Relaxed structures from a DFT study of a neutral N atom on Si's site in H-covered 4H-SiC(0001)

They can include metastable forms, forms that only their symmetry keeps from distorting, and reference structures, such as a clean host or a free molecule. Many lattices were held, and may come from another functional. Learned potentials proposed many of the starting structures, and made any amorphous part.

A slab (60 C, 24 H, 1 N and 59 Si atoms, net moment 1 μB), relaxed in r2SCAN+rVV10 with the first 36 atoms held:
144
Lattice="10.6518 0 0 -5.3259 9.2247 0 0 0 25" pbc="T T F"
H 3.551 0 6
H 8.877 0 6
H 0.888 1.538 6
H 6.213 1.538 6
H -1.775 3.075 6
H 3.551 3.075 6
H 0.888 4.612 6
H 6.213 4.612 6
H -1.775 6.15 6
H 3.551 6.15 6
H -4.438 7.687 6
H 0.888 7.687 6
C 3.551 0 7.08
C 8.877 0 7.08
C 0.888 1.538 7.08
C 6.213 1.538 7.08
C -1.775 3.075 7.08
C 3.551 3.075 7.08
C 0.888 4.612 7.08
C 6.213 4.612 7.08
C -1.775 6.15 7.08
C 3.551 6.15 7.08
C -4.438 7.687 7.08
C 0.888 7.687 7.08
Si 1.775 0 7.707
Si 7.101 0 7.707
Si -0.888 1.538 7.707
Si 4.438 1.538 7.707
Si 1.775 3.075 7.707
Si 7.101 3.075 7.707
Si -0.888 4.612 7.707
Si 4.438 4.612 7.707
Si -3.551 6.15 7.707
Si 1.775 6.15 7.707
Si -0.888 7.687 7.707
Si 4.438 7.687 7.707
C 1.775 -0.001 9.595
C 7.102 0.001 9.596
C -0.889 1.538 9.595
C 4.439 1.537 9.595
C 1.775 3.075 9.594
C 7.101 3.076 9.596
C -0.888 4.612 9.595
C 4.439 4.614 9.595
C 1.776 6.15 9.595
C 7.1 6.15 9.596
C -0.886 7.685 9.594
C 4.438 7.688 9.597
Si 8.877 0.001 10.228
Si 0.886 1.538 10.222
Si 6.214 1.539 10.227
Si -1.776 3.075 10.227
Si 3.551 3.076 10.222
Si 0.887 4.613 10.224
Si 6.213 4.612 10.228
Si -1.777 6.148 10.225
Si 3.55 6.15 10.227
Si 0.89 7.688 10.225
Si 6.212 7.688 10.227
Si -1.773 9.222 10.221
C 8.879 0.001 12.114
C 0.887 1.539 12.104
C 6.214 1.539 12.112
C -1.775 3.076 12.113
C 3.549 3.076 12.104
C 0.886 4.616 12.107
C 6.211 4.611 12.114
C -1.779 6.147 12.107
C 3.55 6.15 12.113
C 0.892 7.689 12.107
C 6.211 7.688 12.112
C -1.771 9.218 12.1
Si 0.004 0.004 12.748
Si 2.666 1.531 12.722
Si 7.99 1.538 12.749
Si 0.002 3.079 12.744
Si 5.321 3.074 12.748
Si 2.658 4.613 12.744
Si 5.325 6.149 12.749
Si -0.003 6.156 12.741
Si -2.663 7.684 12.741
Si 0.004 9.223 12.741
Si 7.986 4.611 12.75
Si 2.666 7.689 12.75
C 0.012 0.008 14.649
C 2.673 1.519 14.597
C 7.992 1.539 14.642
C 0.006 3.079 14.635
C 5.312 3.069 14.648
C 2.656 4.609 14.635
C 7.981 4.607 14.646
C 5.323 6.147 14.642
C -0.007 6.163 14.623
C -2.665 7.681 14.631
C 2.672 7.692 14.646
C 0.007 9.224 14.631
Si 0.919 1.551 15.239
Si 3.522 3.055 15.239
Si -1.767 9.211 15.249
Si 8.891 0.009 15.275
Si 6.215 1.534 15.264
Si -1.768 3.076 15.268
Si 0.881 4.625 15.27
Si 6.199 4.603 15.274
Si -1.779 6.146 15.268
Si 3.547 6.144 15.268
Si -4.436 7.684 15.264
Si 0.893 7.689 15.268
C 1.062 1.584 17.134
C 3.422 2.948 17.133
C 0.798 4.769 17.093
C 6.211 7.678 17.15
C -1.752 9.185 17.134
C 8.939 0.033 17.167
C 6.222 1.535 17.15
C -1.764 3.078 17.154
C 6.154 4.574 17.167
C -1.809 6.144 17.156
C 3.543 6.142 17.153
C 0.91 7.713 17.156
N 1.98 2.72 17.601
Si 7.136 0.02 17.775
Si 4.447 1.485 17.758
Si -0.787 1.598 17.764
Si 7.104 3.064 17.775
Si -0.89 4.62 17.772
Si 4.335 4.554 17.764
Si 7.066 6.129 17.774
Si 1.77 6.156 17.773
Si -0.874 7.664 17.764
Si 4.447 7.68 17.775
Si -3.509 9.19 17.758
H 1.904 2.852 18.606
H 1.81 0.004 19.25
H 7.133 0.024 19.266
H 4.415 1.51 19.25
H -0.743 1.609 19.256
H 7.111 3.058 19.266
H 4.303 4.522 19.256
H -0.905 4.612 19.265
H 7.064 6.133 19.265
H 1.786 6.165 19.265
H -0.881 7.676 19.256
H 4.449 7.67 19.266

A slab (60 C, 24 H, 1 N and 59 Si atoms, net moment 1 μB), relaxed in r2SCAN+rVV10 with the first 36 atoms held:
144
Lattice="10.6518 0 0 -5.3259 9.2247 0 0 0 25" pbc="T T F"
H 3.551 0 6
H 8.877 0 6
H 0.888 1.538 6
H 6.213 1.538 6
H -1.775 3.075 6
H 3.551 3.075 6
H 0.888 4.612 6
H 6.213 4.612 6
H -1.775 6.15 6
H 3.551 6.15 6
H -4.438 7.687 6
H 0.888 7.687 6
C 3.551 0 7.08
C 8.877 0 7.08
C 0.888 1.538 7.08
C 6.213 1.538 7.08
C -1.775 3.075 7.08
C 3.551 3.075 7.08
C 0.888 4.612 7.08
C 6.213 4.612 7.08
C -1.775 6.15 7.08
C 3.551 6.15 7.08
C -4.438 7.687 7.08
C 0.888 7.687 7.08
Si 1.775 0 7.707
Si 7.101 0 7.707
Si -0.888 1.538 7.707
Si 4.438 1.538 7.707
Si 1.775 3.075 7.707
Si 7.101 3.075 7.707
Si -0.888 4.612 7.707
Si 4.438 4.612 7.707
Si -3.551 6.15 7.707
Si 1.775 6.15 7.707
Si -0.888 7.687 7.707
Si 4.438 7.687 7.707
C 1.775 0 9.593
C 7.097 -0.001 9.59
C -0.888 1.537 9.593
C 4.438 1.541 9.598
C 1.774 3.073 9.598
C 7.108 3.074 9.6
C -0.885 4.613 9.598
C 4.438 4.611 9.599
C -3.549 6.146 9.59
C 1.774 6.149 9.599
C -0.892 7.693 9.599
C 4.438 7.687 9.591
Si 3.545 0.009 10.233
Si 8.872 0 10.216
Si 0.885 1.533 10.22
Si 6.215 1.538 10.223
Si -1.765 3.075 10.233
Si 3.548 3.074 10.232
Si 0.888 4.61 10.232
Si 6.217 4.61 10.224
Si -1.776 6.151 10.223
Si 3.552 6.152 10.224
Si -4.436 7.683 10.216
Si 0.884 7.689 10.224
C 3.537 0.019 12.129
C 8.866 0.001 12.087
C 0.877 1.519 12.101
C 6.215 1.54 12.106
C -1.752 3.073 12.129
C 3.543 3.074 12.124
C 0.891 4.605 12.124
C 6.22 4.607 12.108
C -1.774 6.152 12.106
C 3.554 6.156 12.106
C -4.432 7.679 12.087
C 0.879 7.691 12.108
Si 5.317 0.01 12.739
Si 7.994 1.535 12.737
Si 5.326 3.074 12.74
Si -2.65 4.61 12.739
Si 2.67 4.625 12.747
Si -0.001 6.149 12.74
Si 5.334 6.15 12.737
Si -2.667 7.691 12.737
Si 2.659 7.694 12.737
Si 5.313 9.202 12.736
Si 2.616 1.553 12.766
Si 0.037 3.042 12.766
C 5.284 0.032 14.628
C 7.994 1.538 14.625
C 5.324 3.071 14.631
C -2.614 4.592 14.628
C 2.683 4.648 14.637
C -0.003 6.147 14.631
C 5.346 6.125 14.626
C -2.665 7.693 14.625
C 2.632 7.692 14.626
C 5.241 9.078 14.553
C 2.5 1.635 14.703
C 0.165 2.983 14.703
Si 6.206 7.688 15.23
Si 3.555 9.218 15.23
Si 3.49 0.035 15.256
Si 6.217 1.547 15.257
N 1.05 1.819 15.286
Si -1.715 3.04 15.256
Si 3.554 3.12 15.272
Si 0.925 4.638 15.272
Si 6.238 4.601 15.258
Si -1.769 6.157 15.257
Si 3.566 6.177 15.254
Si 0.865 7.703 15.258
C 0.949 1.643 16.805
C 3.561 0.033 17.129
C 8.896 0.027 17.114
C 6.228 1.565 17.141
C -1.752 3.101 17.129
C 6.241 4.638 17.146
C -1.759 6.176 17.141
C 3.571 6.186 17.142
C -4.425 7.718 17.114
C 0.896 7.723 17.146
C 3.581 3.119 17.152
C 0.91 4.66 17.152
Si 1.758 0.088 17.594
Si -0.803 1.566 17.594
Si 1.793 3.105 17.693
Si 4.461 7.727 17.747
Si 7.127 0.036 17.753
Si 4.453 1.567 17.757
Si 7.127 3.095 17.757
Si -0.869 4.64 17.757
Si 4.465 4.655 17.766
Si -3.533 6.19 17.753
Si 1.798 6.194 17.766
Si -0.883 7.72 17.757
H 1.61 0.318 19.056
H -0.53 1.554 19.056
H 7.138 0.033 19.244
H 4.448 1.55 19.247
H 1.694 2.934 19.167
H 7.142 3.085 19.248
H -0.882 4.627 19.247
H -3.541 6.198 19.244
H -0.899 7.728 19.248
H 4.465 7.734 19.237
H 4.465 4.66 19.258
H 1.803 6.197 19.258

A slab (60 C, 24 H, 1 N and 59 Si atoms, net moment 1 μB), relaxed in r2SCAN+rVV10 with the first 36 atoms held:
144
Lattice="10.6518 0 0 -5.3259 9.2247 0 0 0 25" pbc="T T F"
H 3.551 0 6
H 8.877 0 6
H 0.888 1.538 6
H 6.213 1.538 6
H -1.775 3.075 6
H 3.551 3.075 6
H 0.888 4.612 6
H 6.213 4.612 6
H -1.775 6.15 6
H 3.551 6.15 6
H -4.438 7.687 6
H 0.888 7.687 6
C 3.551 0 7.08
C 8.877 0 7.08
C 0.888 1.538 7.08
C 6.213 1.538 7.08
C -1.775 3.075 7.08
C 3.551 3.075 7.08
C 0.888 4.612 7.08
C 6.213 4.612 7.08
C -1.775 6.15 7.08
C 3.551 6.15 7.08
C -4.438 7.687 7.08
C 0.888 7.687 7.08
Si 1.775 0 7.707
Si 7.101 0 7.707
Si -0.888 1.538 7.707
Si 4.438 1.538 7.707
Si 1.775 3.075 7.707
Si 7.101 3.075 7.707
Si -0.888 4.612 7.707
Si 4.438 4.612 7.707
Si -3.551 6.15 7.707
Si 1.775 6.15 7.707
Si -0.888 7.687 7.707
Si 4.438 7.687 7.707
C 7.1 0 9.599
C 4.438 1.537 9.597
C 9.762 1.537 9.588
C 1.776 3.077 9.588
C 7.1 3.075 9.599
C -0.887 4.612 9.597
C 4.439 4.613 9.599
C -3.551 6.149 9.599
C 1.775 6.151 9.599
C -0.887 7.687 9.599
C 4.438 7.688 9.597
C -3.549 9.223 9.588
Si 3.549 0 10.225
Si 8.877 0.001 10.225
Si 0.888 1.537 10.199
Si 6.213 1.537 10.229
Si -1.775 3.073 10.225
Si 3.549 3.075 10.225
Si 0.888 4.611 10.225
Si 6.214 4.612 10.234
Si -1.775 6.149 10.229
Si 3.551 6.15 10.229
Si -4.437 7.689 10.225
Si 0.887 7.687 10.234
C 3.543 0.001 12.11
C 8.882 0.005 12.11
C 0.888 1.537 12.06
C 6.21 1.537 12.115
C -1.77 3.069 12.11
C 3.543 3.073 12.11
C 0.89 4.605 12.11
C 6.214 4.612 12.125
C -1.774 6.146 12.115
C 3.552 6.152 12.115
C -4.436 7.694 12.11
C 0.887 7.687 12.125
Si 0.016 0.027 12.726
Si 5.312 0.003 12.75
Si 2.631 1.537 12.726
Si 7.986 1.537 12.749
Si 0.016 3.047 12.726
Si 5.313 3.071 12.75
Si -2.653 4.602 12.75
Si 2.664 4.614 12.75
Si 0.003 6.136 12.75
Si 5.329 6.163 12.75
Si -2.662 7.685 12.749
Si 2.673 7.696 12.75
C 5.272 0.013 14.642
C 0.12 0.208 14.636
C 2.422 1.537 14.636
C 7.972 1.537 14.641
C 0.12 2.866 14.635
C 5.272 3.061 14.642
C -2.624 4.572 14.642
C 2.671 4.626 14.642
C 0.015 6.096 14.642
C 5.34 6.202 14.642
C -2.655 7.672 14.641
C 2.701 7.726 14.642
N 0.887 1.537 15.021
Si 3.468 0.013 15.287
Si 8.928 0.063 15.286
Si 6.192 1.537 15.273
Si -1.723 3.01 15.287
Si 3.469 3.061 15.287
Si 0.916 4.534 15.287
Si 6.214 4.611 15.26
Si -1.765 6.131 15.272
Si 3.56 6.167 15.273
Si 0.887 7.687 15.26
Si -4.41 7.764 15.286
C 6.213 4.611 17.133
C 0.887 7.686 17.133
C 3.531 0.005 17.164
C 8.891 0.012 17.163
C 6.207 1.536 17.155
C -1.761 3.06 17.164
C 3.531 3.067 17.164
C 0.891 4.591 17.164
C -1.773 6.144 17.155
C 3.553 6.153 17.155
C -4.435 7.705 17.163
C 0.887 1.535 17.744
Si 4.429 1.536 17.776
Si 7.102 3.077 17.76
Si -0.884 4.604 17.776
Si 4.44 4.607 17.76
Si 1.771 6.148 17.76
Si 7.096 6.148 17.76
Si -0.886 7.689 17.76
Si 4.442 7.693 17.776
Si 1.776 9.219 17.76
Si 9.709 1.536 17.917
Si 1.801 3.12 17.916
Si -3.524 9.176 17.917
H 7.093 3.1 19.249
H 4.464 4.604 19.249
H 7.082 6.129 19.249
H 1.756 6.168 19.249
H -0.862 7.693 19.249
H 1.767 9.197 19.249
H 4.428 1.536 19.267
H -0.884 4.603 19.267
H 4.442 7.694 19.267
H 9.362 1.536 19.371
H 1.975 3.42 19.371
H -3.351 8.876 19.371

A slab (60 C, 24 H, 1 N and 59 Si atoms, net moment 1 μB), relaxed in r2SCAN+rVV10 with the first 36 atoms held:
144
Lattice="10.6518 0 0 -5.3259 9.2247 0 0 0 25" pbc="T T F"
H 3.551 0 6
H 8.877 0 6
H 0.888 1.538 6
H 6.213 1.538 6
H -1.775 3.075 6
H 3.551 3.075 6
H 0.888 4.612 6
H 6.213 4.612 6
H -1.775 6.15 6
H 3.551 6.15 6
H -4.438 7.687 6
H 0.888 7.687 6
C 3.551 0 7.08
C 8.877 0 7.08
C 0.888 1.538 7.08
C 6.213 1.538 7.08
C -1.775 3.075 7.08
C 3.551 3.075 7.08
C 0.888 4.612 7.08
C 6.213 4.612 7.08
C -1.775 6.15 7.08
C 3.551 6.15 7.08
C -4.438 7.687 7.08
C 0.888 7.687 7.08
Si 1.775 0 7.707
Si 7.101 0 7.707
Si -0.888 1.538 7.707
Si 4.438 1.538 7.707
Si 1.775 3.075 7.707
Si 7.101 3.075 7.707
Si -0.888 4.612 7.707
Si 4.438 4.612 7.707
Si -3.551 6.15 7.707
Si 1.775 6.15 7.707
Si -0.888 7.687 7.707
Si 4.438 7.687 7.707
C -0.86 1.531 9.621
C 4.432 1.54 9.596
C 1.781 3.07 9.596
C 7.107 3.065 9.594
C -0.891 4.611 9.592
C 4.444 4.623 9.578
C 7.102 6.145 9.589
C 1.764 6.15 9.594
C -0.907 7.708 9.621
C 4.434 7.686 9.589
C -3.558 9.212 9.589
C 1.775 9.221 9.592
Si 6.209 1.53 10.218
Si -1.765 3.065 10.224
Si 3.557 3.086 10.223
Si 0.884 4.604 10.218
Si 6.216 4.607 10.215
Si -1.78 6.149 10.221
Si 3.544 6.149 10.215
Si 0.873 7.691 10.224
Si 6.205 7.673 10.217
Si 3.552 9.22 10.221
Si 3.512 0.037 10.255
Si 0.938 1.522 10.255
C 3.631 3.214 12.04
C 6.204 1.523 12.095
C -1.735 3.034 12.104
C 0.88 4.597 12.095
C 6.238 4.597 12.093
C -1.781 6.14 12.099
C 3.525 6.164 12.093
C 6.188 7.643 12.096
C 0.832 7.702 12.104
C 3.545 9.215 12.099
C 3.382 0.082 12.197
C 1.042 1.432 12.197
Si 5.257 0.033 12.749
Si 7.983 1.515 12.733
Si 0.062 3.032 12.749
Si 5.325 3.065 12.707
Si -2.646 4.585 12.731
Si 2.654 4.606 12.707
Si -0.016 6.134 12.733
Si 5.305 6.114 12.723
Si -2.709 7.649 12.746
Si 2.631 7.688 12.731
Si 5.316 9.165 12.746
N 2.484 1.227 12.824
C 2.59 1.411 14.394
C 7.968 1.493 14.621
C -0.017 3.031 14.624
C 5.312 3.028 14.588
C 2.63 4.577 14.588
C 7.971 4.562 14.618
C -0.028 6.109 14.621
C 5.296 6.099 14.613
C -2.702 7.614 14.624
C 2.628 7.646 14.618
C -0.029 9.189 14.624
C 5.282 9.155 14.624
Si 3.508 3.002 15.097
Si 0.849 1.467 15.195
Si 6.189 1.499 15.239
Si 8.855 3.029 15.244
Si 0.867 4.571 15.239
Si 6.188 4.561 15.231
Si 3.519 6.102 15.23
Si 0.858 7.646 15.244
Si -1.817 9.157 15.196
Si -1.801 6.094 15.251
Si 6.178 7.627 15.253
Si 3.515 9.173 15.251
C 3.502 2.991 17.003
C 0.872 1.479 17.08
C 6.184 1.49 17.122
C 8.852 3.024 17.13
C 0.861 4.563 17.121
C 6.181 4.555 17.114
C -1.807 6.096 17.136
C 3.516 6.093 17.114
C 0.855 7.641 17.129
C 6.18 7.629 17.136
C -1.819 9.182 17.08
C 3.52 9.171 17.137
Si 4.394 1.492 17.691
Si 9.75 1.484 17.727
Si 1.758 3.014 17.691
Si 7.072 3.023 17.743
Si 4.388 4.526 17.676
Si -0.91 4.56 17.749
Si 1.745 6.099 17.742
Si 7.065 6.09 17.749
Si -0.927 7.649 17.726
Si 4.404 7.625 17.749
Si -3.58 9.174 17.725
Si 1.741 9.179 17.749
H -0.85 1.488 19.217
H 4.352 1.526 19.181
H 1.808 2.996 19.181
H 7.071 3.029 19.233
H 4.341 4.445 19.165
H -0.901 4.558 19.24
H 1.751 6.102 19.233
H 7.06 6.078 19.24
H 4.396 7.615 19.24
H -0.95 7.696 19.216
H -3.566 9.198 19.215
H 1.734 9.186 19.24

A slab (60 C, 24 H, 1 N and 59 Si atoms, net moment 1 μB), relaxed in r2SCAN+rVV10 with the first 36 atoms held:
144
Lattice="10.6518 0 0 -5.3259 9.2247 0 0 0 25" pbc="T T F"
H 3.551 0 6
H 8.877 0 6
H 0.888 1.538 6
H 6.213 1.538 6
H -1.775 3.075 6
H 3.551 3.075 6
H 0.888 4.612 6
H 6.213 4.612 6
H -1.775 6.15 6
H 3.551 6.15 6
H -4.438 7.687 6
H 0.888 7.687 6
C 3.551 0 7.08
C 8.877 0 7.08
C 0.888 1.538 7.08
C 6.213 1.538 7.08
C -1.775 3.075 7.08
C 3.551 3.075 7.08
C 0.888 4.612 7.08
C 6.213 4.612 7.08
C -1.775 6.15 7.08
C 3.551 6.15 7.08
C -4.438 7.687 7.08
C 0.888 7.687 7.08
Si 1.775 0 7.707
Si 7.101 0 7.707
Si -0.888 1.538 7.707
Si 4.438 1.538 7.707
Si 1.775 3.075 7.707
Si 7.101 3.075 7.707
Si -0.888 4.612 7.707
Si 4.438 4.612 7.707
Si -3.551 6.15 7.707
Si 1.775 6.15 7.707
Si -0.888 7.687 7.707
Si 4.438 7.687 7.707
C 7.108 0.002 9.6
C -0.877 1.538 9.603
C 4.445 1.538 9.581
C 1.772 3.08 9.581
C 7.107 3.073 9.6
C -0.889 4.619 9.6
C 4.433 4.603 9.603
C 7.097 6.145 9.6
C 1.771 6.155 9.6
C -0.893 7.697 9.603
C 4.436 7.681 9.6
C -3.554 9.219 9.581
Si 3.539 0.021 10.207
Si 8.888 0 10.232
Si 0.911 1.537 10.207
Si 6.218 1.537 10.228
Si -1.764 3.075 10.232
Si 3.538 3.054 10.207
Si 0.886 4.616 10.228
Si 6.208 4.603 10.232
Si 3.545 6.14 10.232
Si -1.781 6.159 10.232
Si 0.882 7.697 10.232
Si 6.211 7.684 10.228
C 8.921 0.012 12.117
C 3.443 0.185 12.096
C 1.102 1.538 12.096
C 6.225 1.537 12.114
C 3.443 2.889 12.096
C -1.731 3.063 12.117
C 0.882 4.622 12.114
C 6.18 4.58 12.117
C 3.539 6.105 12.117
C -1.787 6.195 12.117
C 0.854 7.72 12.117
C 6.208 7.677 12.114
N 2.663 1.538 12.41
Si 0.072 0.013 12.766
Si 5.278 0.056 12.766
Si 8.004 1.537 12.756
Si 5.279 3.019 12.766
Si 0.072 3.062 12.766
Si 2.638 4.543 12.766
Si -2.663 4.612 12.755
Si 5.318 6.137 12.756
Si -0.007 6.163 12.756
Si 2.663 7.687 12.756
Si -2.688 7.756 12.766
C 7.987 1.537 14.643
C -2.663 4.612 14.64
C 0.001 6.148 14.643
C 5.327 6.151 14.643
C 2.663 7.687 14.641
C 0.009 0.005 14.651
C 5.317 0.005 14.651
C 0.009 3.07 14.651
C 5.317 3.07 14.651
C 2.663 4.602 14.651
C -2.663 7.697 14.651
C 2.663 1.537 14.855
Si 3.547 0.005 15.306
Si 8.88 0.001 15.269
Si 0.894 1.538 15.306
Si 6.209 1.537 15.28
Si -1.772 3.074 15.27
Si 3.548 3.069 15.306
Si 0.89 4.609 15.281
Si 6.211 4.61 15.27
Si 3.55 6.146 15.269
Si -1.776 6.153 15.27
Si -4.436 7.691 15.28
Si 0.884 7.69 15.269
C 8.875 0 17.153
C 0.871 1.538 17.204
C 6.213 1.537 17.163
C 3.559 3.089 17.204
C 8.875 3.075 17.154
C 0.888 4.612 17.163
C 6.214 4.614 17.154
C -1.775 6.148 17.154
C 3.551 6.151 17.154
C -4.438 7.687 17.163
C 0.888 7.686 17.154
C -1.768 9.211 17.204
Si 4.442 1.537 17.801
Si 9.748 1.537 17.796
Si 1.774 3.078 17.801
Si 7.101 3.077 17.774
Si -0.89 4.611 17.774
Si 4.446 4.626 17.796
Si -3.548 6.149 17.774
Si 1.778 6.151 17.774
Si -0.879 7.673 17.796
Si 4.436 7.689 17.774
Si -3.553 9.222 17.801
Si 1.775 9.222 17.774
H 4.468 1.537 19.292
H 9.692 1.537 19.286
H 1.761 3.101 19.292
H 7.103 3.083 19.265
H -0.896 4.61 19.265
H 4.474 4.675 19.286
H -3.545 6.144 19.265
H 1.781 6.156 19.265
H -0.851 7.625 19.286
H 4.43 7.689 19.264
H -3.566 9.199 19.292
H 1.778 9.217 19.264

A slab (60 C, 23 H, 1 N and 59 Si atoms), relaxed in r2SCAN+rVV10 with the first 36 atoms held:
143
Lattice="10.6518 0 0 -5.3259 9.2247 0 0 0 25" pbc="T T F"
H 3.551 0 6
H 8.877 0 6
H 0.888 1.538 6
H 6.213 1.538 6
H -1.775 3.075 6
H 3.551 3.075 6
H 0.888 4.612 6
H 6.213 4.612 6
H -1.775 6.15 6
H 3.551 6.15 6
H -4.438 7.687 6
H 0.888 7.687 6
C 3.551 0 7.08
C 8.877 0 7.08
C 0.888 1.538 7.08
C 6.213 1.538 7.08
C -1.775 3.075 7.08
C 3.551 3.075 7.08
C 0.888 4.612 7.08
C 6.213 4.612 7.08
C -1.775 6.15 7.08
C 3.551 6.15 7.08
C -4.438 7.687 7.08
C 0.888 7.687 7.08
Si 1.775 0 7.707
Si 7.101 0 7.707
Si -0.888 1.538 7.707
Si 4.438 1.538 7.707
Si 1.775 3.075 7.707
Si 7.101 3.075 7.707
Si -0.888 4.612 7.707
Si 4.438 4.612 7.707
Si -3.551 6.15 7.707
Si 1.775 6.15 7.707
Si -0.888 7.687 7.707
Si 4.438 7.687 7.707
C 7.101 0 9.598
C -0.889 1.538 9.595
C 4.439 1.536 9.595
C 1.776 3.075 9.593
C 7.099 3.075 9.596
C -0.889 4.612 9.595
C 4.439 4.614 9.595
C -3.55 6.15 9.598
C 1.777 6.151 9.595
C -0.886 7.685 9.596
C 4.44 7.689 9.596
C -3.549 9.224 9.595
Si 8.877 0.001 10.228
Si 0.887 1.536 10.22
Si 6.213 1.537 10.228
Si 3.552 3.075 10.22
Si 8.873 3.075 10.224
Si 0.887 4.613 10.22
Si 6.213 4.613 10.228
Si -1.775 6.148 10.228
Si 3.553 6.153 10.224
Si -4.437 7.688 10.228
Si 0.888 7.687 10.228
Si -1.773 9.222 10.225
C 8.877 0.003 12.115
C 0.888 1.537 12.1
C 6.211 1.537 12.114
C 3.552 3.075 12.099
C 8.871 3.075 12.107
C 0.888 4.613 12.099
C 6.212 4.613 12.114
C -1.774 6.147 12.114
C 3.554 6.155 12.107
C -4.436 7.689 12.115
C 0.89 7.686 12.114
C -1.772 9.219 12.107
Si 0.003 0.003 12.748
Si 2.665 1.535 12.727
Si -0.003 3.075 12.727
Si 5.322 3.075 12.748
Si 2.665 4.615 12.726
Si 0.002 6.146 12.748
Si 7.985 1.538 12.75
Si 7.986 4.612 12.75
Si 5.328 6.153 12.75
Si -2.66 7.684 12.751
Si 2.665 7.69 12.75
Si 0.001 9.222 12.75
C 0.006 0.01 14.646
C 2.667 1.53 14.605
C 7.981 1.539 14.645
C -0.008 3.075 14.605
C 5.314 3.075 14.645
C 2.667 4.619 14.604
C 7.981 4.611 14.645
C 0.006 6.139 14.646
C 5.329 6.157 14.645
C -2.657 7.68 14.645
C 2.668 7.694 14.645
C 0.003 9.217 14.645
Si 0.903 1.563 15.238
Si 3.521 3.075 15.238
Si 0.903 4.586 15.238
Si 8.884 0.011 15.275
Si 6.2 1.538 15.275
Si 8.875 3.075 15.261
Si 6.201 4.611 15.274
Si -1.767 6.138 15.275
Si 3.552 6.151 15.261
Si -4.432 7.699 15.275
Si 0.894 7.675 15.274
Si -1.774 9.223 15.261
C 1.001 1.733 17.122
C 3.324 3.074 17.122
C 8.866 3.075 17.147
C 1.001 4.416 17.122
C 3.556 6.158 17.147
C -1.77 9.215 17.147
C 8.911 0.036 17.166
C 6.165 1.549 17.166
C 6.165 4.6 17.166
C -1.74 6.113 17.166
C 0.902 7.639 17.166
C -4.424 7.735 17.167
N 1.775 3.074 17.49
Si 7.101 0 17.78
Si 1.798 0.089 17.775
Si -0.822 1.601 17.775
Si 4.35 1.561 17.775
Si 7.088 3.074 17.778
Si -0.822 4.547 17.775
Si 4.35 4.587 17.775
Si -3.551 6.149 17.78
Si 1.798 6.061 17.775
Si -0.881 7.675 17.778
Si 4.445 7.698 17.778
H 7.101 0 19.27
H 1.796 0.098 19.265
H -0.813 1.603 19.265
H 4.344 1.568 19.265
H 7.11 3.074 19.268
H -0.812 4.545 19.265
H 4.343 4.579 19.265
H -3.551 6.149 19.27
H 1.795 6.052 19.265
H -0.891 7.694 19.268
H 4.433 7.679 19.269
